Relaxed surfaces of Ca10CP6O27 (P1)

Miller indices refer to the conventional cell with roughly a = 6.9 Å, b = 9.5 Å, c = 9.7 Å, alpha = 61.9°, beta = 89.8°, gamma = 89.1°. A slab's termination, or an adsorbate's site, needn't be the most stable one. Unless it was free, the lattice is the bulk crystal's, which may come from another functional.

A (100) slab (2 C, 20 Ca, 54 O and 12 P atoms), relaxed in r2SCAN with the first 34 atoms held:
88
Lattice="9.3752 0 0 4.6346 8.4422 0 0 0 28.9064" pbc="T T F"
O 8.125 2.845 12.263
O 3.212 1.263 12.733
P 4.568 2.026 12.715
O 4.325 3.546 12.723
O 11.106 5.026 12.665
P 5.437 7.586 12.724
Ca 7.125 0.131 12.816
Ca 10.501 2.442 12.759
Ca 6.831 4.654 12.77
P 9.735 5.727 12.752
O 4.277 6.566 12.786
O 9.856 7.25 13.02
O 6.755 6.939 13.214
O 0.43 0.343 13.631
O 8.909 5.094 13.882
O 5.354 1.575 13.97
Ca 3.451 4.989 14.363
Ca 8.275 8.072 14.543
O 10.931 3.09 14.929
O 6.226 4.422 15.044
O 12.038 8.319 15.273
O 11.234 5.942 15.734
O 4.795 6.281 15.872
Ca 0.21 0.116 16.103
O 2.57 1.091 16.114
Ca 5.834 2.324 16.129
O 3.721 3.366 16.145
Ca 9.315 4.703 16.12
P 6.118 5.511 16.138
O 7.344 6.445 16.115
P 2.362 2.62 16.158
P 11.238 7.413 16.235
O 9.796 7.967 16.274
O 7.98 2.987 16.868
Ca 3.382 4.732 7.702
O 10.883 3.301 8.066
O 5.878 4.132 8.146
O 7.295 0.085 8.434
O 11.066 6.092 8.469
O 4.714 6.162 8.893
O 7.283 6.063 9.104
P 5.981 5.269 9.191
P 11.125 7.466 9.215
O 2.089 1.095 9.258
Ca 5.79 2.062 9.312
P 2.145 2.613 9.297
O 3.621 3.129 9.326
Ca 9.267 4.741 9.321
O 9.716 8.054 9.389
Ca 4.656 8.418 9.355
O 7.901 2.973 10.012
O 10.837 3.219 10.55
O 5.76 4.738 10.624
O 11.806 7.166 10.571
Ca 8.01 7.84 10.843
O 8.337 1.064 11.034
Ca 3.462 5.11 11.047
C 8.121 2.314 11.088
O 5.727 8.002 11.286
O 8.928 5.601 11.435
O 5.397 1.574 11.506
O 10.961 3.076 17.395
O 5.933 4.835 17.508
O 11.896 7.35 17.61
O 8.665 1.185 17.916
Ca 8.238 7.969 17.923
C 8.251 2.387 17.963
Ca 3.541 5.13 18.12
O 5.451 1.44 18.35
O 5.991 8.123 18.283
O 8.923 5.667 18.382
O 8.156 2.935 19.122
Ca 10.586 2.338 19.488
Ca 7.34 0.125 19.553
O 10.972 4.723 19.595
Ca 6.848 4.793 19.607
O 4.402 6.638 19.605
O 3.379 1.31 19.75
P 4.818 1.958 19.672
O 4.766 3.48 19.709
P 9.769 5.659 19.695
P 5.511 7.689 19.688
O 10.194 7.149 19.91
O 6.765 7.077 20.379
O 0.335 0.458 20.473
O 5.587 1.308 20.849
O 8.833 5.343 20.872
Ca 8.64 7.954 21.252

A (110) slab (2 C, 20 Ca, 54 O and 12 P atoms), relaxed in r2SCAN with the first 36 atoms held:
88
Lattice="9.6307 0 0 -4.4167 10.6348 0 0 0 26.1665" pbc="T T F"
O 7.718 3.43 11.016
O 1.892 8.242 11.203
O 3.863 0.098 11.337
Ca 1.332 0.9 11.411
O 3.371 5.387 11.368
O -3.044 9.191 11.393
O 4.646 3.253 11.523
O 2.098 3.167 11.554
P 5.193 8.539 11.592
O 6.778 1.253 11.768
Ca -0.968 8.271 11.903
Ca 6.192 5.142 12.143
P 7.681 2.431 12.206
O 4.242 9.588 12.187
O 5.239 7.307 12.518
O -0.542 1.938 12.591
O 0.168 4.836 12.806
Ca 4.75 1.443 13.027
Ca 2.683 6.821 13.05
O 7.008 3.191 13.361
O 1.972 0.957 13.626
O -1.817 6.244 13.572
P -0.364 5.802 13.863
Ca 1.141 3.088 14.024
O 0.508 7.078 13.974
O -1.056 9.574 14.018
Ca 4.093 10.614 14.248
O 5.19 5.061 14.487
O 6.363 0.725 14.599
O 2.653 4.972 14.574
P -2.236 10.396 14.583
O 3.955 2.836 14.743
O -3.527 9.535 14.653
Ca 6.034 7.234 14.8
O 3.457 8.17 14.751
P 3.974 4.333 15.09
O 0.397 1.192 7.317
Ca 2.172 2.384 8.049
O 6.4 6.904 8.265
P -0.346 1.33 8.644
O 7.779 1.507 8.586
O -1.394 5.113 8.664
Ca -2.956 9.01 9.007
O 2.746 0.612 9.181
P 7.062 5.875 9.219
Ca 4.083 6.242 9.189
O 2.079 7.295 9.183
O 5.289 0.418 9.285
O 0.403 2.485 9.399
O 3.298 3.824 9.427
O 9.526 0.071 9.532
Ca 6.107 2.625 9.606
O 5.873 4.895 9.563
O -0.694 9.02 9.567
P -0.45 10.508 9.813
O 4.689 8.151 10.195
Ca 2.924 10.072 10.215
C 1.488 7.38 10.309
Ca -0.021 4.501 10.44
O -2.238 6.539 10.588
O 0.522 6.641 10.663
P 3.331 3.888 10.995
O -0.285 4.99 15.17
O -0.354 1.871 15.589
Ca 7.498 3.649 15.653
C 5.91 0.906 15.805
Ca 0.131 8.543 15.84
O 2.445 0.219 16.016
P 3.406 8.274 16.283
O 5.14 0.041 16.354
O 6.087 2.011 16.436
O -2.07 8.085 16.511
O 1.636 2.999 16.571
O 3.642 9.744 16.634
O 4.012 4.419 16.661
O 7 5.68 16.741
Ca 3.65 1.922 16.817
Ca 1.197 5.28 16.806
O 4.679 7.535 16.83
O 2.136 7.604 16.815
P 0.263 2.327 16.964
Ca -3.708 9.707 17.191
O -0.599 3.463 17.505
P -1.894 6.863 17.469
O -0.396 6.68 17.62
O 0.529 1.173 17.915
Ca 5.199 5.794 18.025
O -2.708 7.101 18.743

A (101) slab (2 C, 20 Ca, 54 O and 12 P atoms), relaxed in r2SCAN with the first 38 atoms held:
88
Lattice="9.3752 0 0 4.5135 10.8413 0 0 0 26.2596" pbc="T T F"
O 1.738 0.473 11.059
O 7.725 5.286 11.112
P 10.511 10.725 11.099
O 4.943 4.006 11.227
O 4.674 0.648 11.38
Ca 8.154 2.876 11.483
P 9.081 5.888 11.581
O 7.222 0.622 11.672
O 3.264 6.809 11.748
O 10.33 9.34 11.741
Ca 5.64 6.183 11.878
O 2.542 2.606 12.205
Ca 7.942 9.429 12.234
O 9.868 4.747 12.268
P 1.742 1.296 12.376
O 8.838 7.061 12.548
O 9.675 1.7 12.757
O 4.066 9.457 12.847
Ca 4.723 2.267 12.999
Ca 11.344 7.89 13.285
O 2.37 0.368 13.413
O 6.244 8.245 13.439
O 7.083 3.016 13.623
P 4.873 8.733 13.949
Ca 8.072 0.588 14.014
O 6.069 5.313 13.969
O 5.744 0.595 14.271
Ca 10.348 3.962 14.415
O 4.048 7.529 14.424
O 8.79 9.361 14.506
P 6.875 4.172 14.624
Ca 7.964 7.143 14.731
O 10.739 6.273 14.9
O 3.667 1.911 15.008
O 8.235 4.758 15.086
O 11.268 9.38 15.073
O 4.994 9.744 15.12
P 9.951 10.191 15.103
O 8.58 2.918 7.568
O 1.603 2.013 8.117
Ca 6.931 1.423 8.228
O 7.658 7.373 8.535
P 9.595 2.347 8.6
O 6.112 9.52 8.6
Ca 7.877 5.06 8.796
O 5.646 4.93 8.967
O 4.25 2.768 9.144
O 8.878 1.091 9.204
Ca 3.095 0.739 9.295
P 6.984 8.504 9.329
Ca 10.12 8.296 9.424
O 10.674 10.572 9.548
O 3.159 6.084 9.63
O 9.663 3.434 9.728
O 6.669 2.881 9.8
P 5.323 3.677 9.757
O 8.197 9.35 9.882
O 12.357 8.25 10.039
O 9.856 6.295 10.328
C 3.148 7.032 10.449
Ca 4.476 9.957 10.431
Ca 2.278 4.264 10.613
O 6.207 8.033 10.588
O 3.231 4.071 15.174
O 9.713 2.027 15.622
Ca 2.201 0.203 15.79
C 3.547 2.961 15.763
O 6.126 3.765 15.893
Ca 4.425 5.859 15.958
O 7.777 0.653 16.412
P 10.666 6.349 16.434
O 6.565 6.525 16.588
O 9.571 10.522 16.591
Ca 5.866 1.825 16.845
O 9.359 7.148 16.753
Ca 12.927 9.217 16.782
P 8.993 1.533 16.909
O 3.778 2.886 17.01
O 10.428 4.947 16.987
O 11.887 7.06 17.013
O 7.052 8.971 16.982
Ca 8.212 4.947 17.407
O 0.559 0.578 17.628
P 6.436 7.69 17.629
O 8.306 2.662 17.706
O 4.963 7.854 17.92
Ca 8.948 8.817 18.049
O 7.365 7.335 18.805

A (111) slab (2 C, 20 Ca, 54 O and 12 P atoms), relaxed in r2SCAN with the first 39 atoms held:
88
Lattice="9.6821 0 0 4.5675 10.5709 0 0 0 27.2253" pbc="T T F"
O 5.188 5.478 11.443
Ca 2.817 5.706 11.528
O 9.188 8.445 11.494
O 4.647 10.203 11.506
P 1.81 2.792 11.778
O 3.512 7.981 11.8
O 8.397 6.093 11.858
Ca 5.091 2.479 11.999
O 6.064 8.212 12.069
O 10.998 4.05 12.509
P 9.189 7.249 12.489
O 8.379 2.971 12.585
Ca 7.554 9.943 12.596
O 2.024 1.615 12.75
O 10.634 6.849 12.841
O 11.592 10.287 12.81
O 6.474 3.964 13.074
Ca 9.222 0.96 13.315
C 7.684 3.731 13.352
Ca 6.285 6.323 13.41
O 4.785 0.556 13.651
O 8.411 7.708 13.746
O 3.608 5.796 13.82
O 4.162 3.31 13.975
P 6.22 0.153 14.052
Ca 12.32 7.954 14.053
O 8.162 4.288 14.416
O 4.248 9.544 14.499
Ca 10.373 4.802 14.644
O 7 1.3 14.709
O 6.717 10.095 14.741
P 3.93 4.604 14.753
O 10.772 9.535 15.048
Ca 2.876 1.7 15.089
O 10.163 2.199 15.115
O 5.927 7.825 15.358
P 5.528 9.318 15.35
O 5.158 4.993 15.613
O 2.72 4.288 15.665
O 11.876 5.749 7.64
O 9.533 6.606 8.478
Ca 4.139 6.892 8.452
O 3.172 1.249 8.611
O 9.165 9.627 8.618
Ca 2.745 3.495 8.834
P 10.952 6.214 8.79
O 4.443 4.795 9.19
O 6.352 6.26 9.275
P 3.992 0.196 9.419
O 11.765 7.343 9.524
Ca 0.993 0.372 9.62
Ca 7.959 7.795 9.641
O 10.924 5.007 9.789
O 4.916 8.597 9.751
O 6.661 3.876 10.131
P 5.732 5.077 10.059
O 7.426 10.096 10.292
O 5.062 0.778 10.359
O 10.505 2.386 10.619
Ca 8.915 4.196 10.776
Ca 11.141 9.313 10.809
O 3.127 3.184 11.061
P 4.796 8.678 11.329
O 10.653 6.721 15.888
Ca 8.997 8.493 16.199
Ca 6.632 3.009 16.323
O 12.823 7.858 16.271
P 9.903 2.435 16.633
O 3.901 0.212 16.745
O 5.187 9.785 16.764
O 9.948 3.948 16.877
Ca 12.31 10.206 16.876
O 8.567 1.831 17.043
O 4.372 2.651 17.021
P 11.599 7.227 17.014
Ca 4.894 6.749 17.192
O 1.435 1.841 17.401
O 6.103 1.055 17.691
P 4.586 1.248 17.698
O 10.911 8.387 17.717
Ca 2.453 3.859 17.855
O 12.214 6.135 17.908
O 7.027 6.352 17.928
O 7.967 8.372 18.2
C 6.992 7.542 18.385
Ca 6.727 10.318 18.389
O 5.906 8.013 18.921
O 3.854 1.212 19.027
